Relaxed crystal structures

Ba2AgIn7 (P-4m2), relaxed in r2SCAN+rVV10:
{"group": "P-4m2", "cell": {"a": 4.864, "c": 12.108}, "sites": [["Ba", "2g", 0, 0.5, 0.2471], ["Ag", "1a", 0, 0, 0], ["In", "1b", 0.5, 0.5, 0], ["In", "1c", 0.5, 0.5, 0.5], ["In", "1d", 0, 0, 0.5], ["In", "2g", 0, 0.5, 0.6388], ["In", "2g", 0, 0.5, 0.8733]]}

Ba4InC6H4 (P-3m1), relaxed in r2SCAN+rVV10:
{"group": "P-3m1", "cell": {"a": 4.328, "c": 17.848}, "sites": [["C", "6g", 0.3334, 0, 0], ["Ba", "2d", "1/3", "2/3", 0.147], ["H", "2d", "2/3", "1/3", 0.1935], ["H", "2d", "1/3", "2/3", 0.2952], ["Ba", "2d", "2/3", "1/3", 0.3501], ["In", "1b", 0, 0, 0.5]]}

KBa4C12H8 (P-3m1), relaxed in r2SCAN+rVV10:
{"group": "P-3m1", "cell": {"a": 4.298, "c": 23.3}, "sites": [["K", "1a", 0, 0, 0], ["C", "12j", 0.3331, -0.0002, 0.1143], ["H", "2d", "2/3", "1/3", 0.2288], ["Ba", "2c", 0, 0, 0.2623], ["H", "2d", "1/3", "2/3", 0.3049], ["H", "2c", 0, 0, 0.377], ["Ba", "2d", "1/3", "2/3", 0.4201], ["H", "2d", "2/3", "1/3", 0.4622]]}

KBa4C12H8 (P3m1), relaxed in r2SCAN+rVV10:
{"group": "P3m1", "cell": {"a": 4.301, "c": 20.82}, "sites": [["K", "1a", 0, 0, 0.0025], ["H", "1b", "1/3", "2/3", 0.0003], ["C", "6e", 0.3333, 0.0001, 0.1502], ["C", "6e", 0.3334, 0.0002, 0.8546], ["Ba", "1b", "1/3", "2/3", 0.2849], ["H", "1c", "2/3", "1/3", 0.3014], ["H", "1a", 0, 0, 0.3523], ["Ba", "1c", "2/3", "1/3", 0.4294], ["H", "1b", "1/3", "2/3", 0.4261], ["H", "1a", 0, 0, 0.5024], ["Ba", "1b", "1/3", "2/3", 0.5754], ["H", "1c", "2/3", "1/3", 0.5785], ["H", "1a", 0, 0, 0.6525], ["Ba", "1c", "2/3", "1/3", 0.7199], ["H", "1b", "1/3", "2/3", 0.7036]]}

Na2Ba4C12H7 (P-3m1), relaxed in r2SCAN+rVV10:
{"group": "P-3m1", "cell": {"a": 4.31, "c": 22.305}, "sites": [["Na", "2d", "2/3", "1/3", 0.0621], ["C", "12j", 0.3333, 0, 0.1717], ["Ba", "2d", "1/3", "2/3", 0.2971], ["H", "2d", "2/3", "1/3", 0.3126], ["H", "2c", 0, 0, 0.36], ["Ba", "2d", "2/3", "1/3", 0.4319], ["H", "2d", "1/3", "2/3", 0.4286], ["H", "1b", 0, 0, 0.5]]}

K2Ba4C12H7 (P-3m1), relaxed in r2SCAN+rVV10:
{"group": "P-3m1", "cell": {"a": 4.319, "c": 23.769}, "sites": [["K", "2d", "2/3", "1/3", 0.0798], ["C", "12j", 0.3334, 0.0001, 0.1924], ["Ba", "2d", "1/3", "2/3", 0.3098], ["H", "2d", "2/3", "1/3", 0.3244], ["H", "2c", 0, 0, 0.3687], ["Ba", "2d", "2/3", "1/3", 0.4362], ["H", "2d", "1/3", "2/3", 0.4332], ["H", "1b", 0, 0, 0.5]]}

NaBa4C12H8 (P3m1), relaxed in r2SCAN+rVV10:
{"group": "P3m1", "cell": {"a": 4.291, "c": 20.933}, "sites": [["Na", "1a", 0, 0, 0.0014], ["H", "1b", "1/3", "2/3", 0.0013], ["C", "6e", 0.3333, 0, 0.1515], ["C", "6e", 0.3334, 0.0001, 0.8532], ["Ba", "1b", "1/3", "2/3", 0.2856], ["H", "1c", "2/3", "1/3", 0.3022], ["H", "1a", 0, 0, 0.3528], ["Ba", "1c", "2/3", "1/3", 0.4296], ["H", "1b", "1/3", "2/3", 0.426], ["H", "1a", 0, 0, 0.5024], ["Ba", "1b", "1/3", "2/3", 0.5752], ["H", "1c", "2/3", "1/3", 0.5785], ["H", "1a", 0, 0, 0.6519], ["Ba", "1c", "2/3", "1/3", 0.7192], ["H", "1b", "1/3", "2/3", 0.7026]]}

Na2Ba4C12H7 (P-6m2), relaxed in r2SCAN+rVV10:
{"group": "P-6m2", "cell": {"a": 4.306, "c": 21.485}, "sites": [["Ba", "1a", 0, 0, 0], ["C", "12o", 0.3331, 0.0001, 0.1235], ["Na", "2h", "1/3", "2/3", 0.2306], ["H", "2g", 0, 0, 0.2791], ["H", "2h", "1/3", "2/3", 0.3647], ["Ba", "2i", "2/3", "1/3", 0.3611], ["H", "2g", 0, 0, 0.4292], ["Ba", "1d", "1/3", "2/3", 0.5], ["H", "1f", "2/3", "1/3", 0.5]]}

Na2Ba4C12H7 (P-3m1), relaxed in r2SCAN+rVV10:
{"group": "P-3m1", "cell": {"a": 4.315, "c": 21.989}, "sites": [["H", "1a", 0, 0, 0], ["Ba", "2d", "1/3", "2/3", 0.0692], ["H", "2d", "2/3", "1/3", 0.0524], ["C", "12j", 0.3335, 0.0002, 0.196], ["Ba", "2d", "2/3", "1/3", 0.3149], ["H", "2d", "1/3", "2/3", 0.3497], ["Na", "2d", "1/3", "2/3", 0.4503], ["H", "2d", "2/3", "1/3", 0.4447]]}

K2Ba4C12H7 (P-3m1), relaxed in r2SCAN+rVV10:
{"group": "P-3m1", "cell": {"a": 4.331, "c": 23.138}, "sites": [["H", "1a", 0, 0, 0], ["Ba", "2d", "1/3", "2/3", 0.0656], ["H", "2d", "2/3", "1/3", 0.0499], ["C", "12j", 0.3335, 0.0003, 0.1861], ["Ba", "2d", "2/3", "1/3", 0.2989], ["H", "2d", "1/3", "2/3", 0.33], ["K", "2d", "1/3", "2/3", 0.4416], ["H", "2d", "2/3", "1/3", 0.4306]]}

KNaBa4C12H7 (P3m1), relaxed in r2SCAN:
{"group": "P3m1", "cell": {"a": 4.328, "c": 22.953}, "sites": [["H", "1a", 0, 0, 0], ["Ba", "1b", "1/3", "2/3", 0.0659], ["H", "1c", "2/3", "1/3", 0.0499], ["C", "6e", 0.3336, 0.0003, 0.1893], ["Ba", "1c", "2/3", "1/3", 0.3026], ["H", "1b", "1/3", "2/3", 0.3376], ["K", "1b", "1/3", "2/3", 0.4534], ["H", "1c", "2/3", "1/3", 0.4579], ["Na", "1c", "2/3", "1/3", 0.5643], ["H", "1b", "1/3", "2/3", 0.5734], ["H", "1c", "2/3", "1/3", 0.6623], ["Ba", "1b", "1/3", "2/3", 0.6955], ["C", "6e", 0.3333, -0.0002, 0.8102], ["Ba", "1c", "2/3", "1/3", 0.9323], ["H", "1b", "1/3", "2/3", 0.9496]]}

Na2Ba4C12H7 (P-3m1), relaxed in r2SCAN:
{"group": "P-3m1", "cell": {"a": 4.32, "c": 22.149}, "sites": [["H", "1a", 0, 0, 0], ["Ba", "2d", "1/3", "2/3", 0.0693], ["H", "2d", "2/3", "1/3", 0.0519], ["C", "12j", 0.3335, 0.0002, 0.1965], ["Ba", "2d", "2/3", "1/3", 0.315], ["H", "2d", "1/3", "2/3", 0.3502], ["Na", "2d", "1/3", "2/3", 0.4504], ["H", "2d", "2/3", "1/3", 0.4449]]}

Na2Ba4C12H7 (P3m1), relaxed in r2SCAN+rVV10:
{"group": "P3m1", "cell": {"a": 4.317, "c": 22.644}, "sites": [["Ba", "1b", "1/3", "2/3", 0], ["H", "1a", 0, 0, -0.0001], ["C", "6e", 0.3333, 0, 0.1229], ["Ba", "1c", "2/3", "1/3", 0.2386], ["H", "1b", "1/3", "2/3", 0.2709], ["Na", "1b", "1/3", "2/3", 0.3682], ["H", "1c", "2/3", "1/3", 0.3663], ["H", "1b", "1/3", "2/3", 0.463], ["Ba", "1c", "2/3", "1/3", 0.5001], ["H", "1a", 0, 0, 0.5371], ["Na", "1a", 0, 0, 0.6319], ["H", "1c", "2/3", "1/3", 0.6337], ["H", "1a", 0, 0, 0.7293], ["Ba", "1c", "2/3", "1/3", 0.7614], ["C", "6e", 0.3333, 0, 0.8771]]}

Na2Ba4C12H7 (P-6m2), relaxed in r2SCAN+rVV10:
{"group": "P-6m2", "cell": {"a": 4.322, "c": 21.72}, "sites": [["Na", "1a", 0, 0, 0], ["C", "12o", 0.3336, 0.0002, 0.1016], ["Ba", "2h", "1/3", "2/3", 0.2238], ["H", "2i", "2/3", "1/3", 0.2475], ["H", "2g", 0, 0, 0.3055], ["Ba", "2i", "2/3", "1/3", 0.3705], ["H", "2h", "1/3", "2/3", 0.397], ["Na", "1d", "1/3", "2/3", 0.5], ["H", "1f", "2/3", "1/3", 0.5]]}
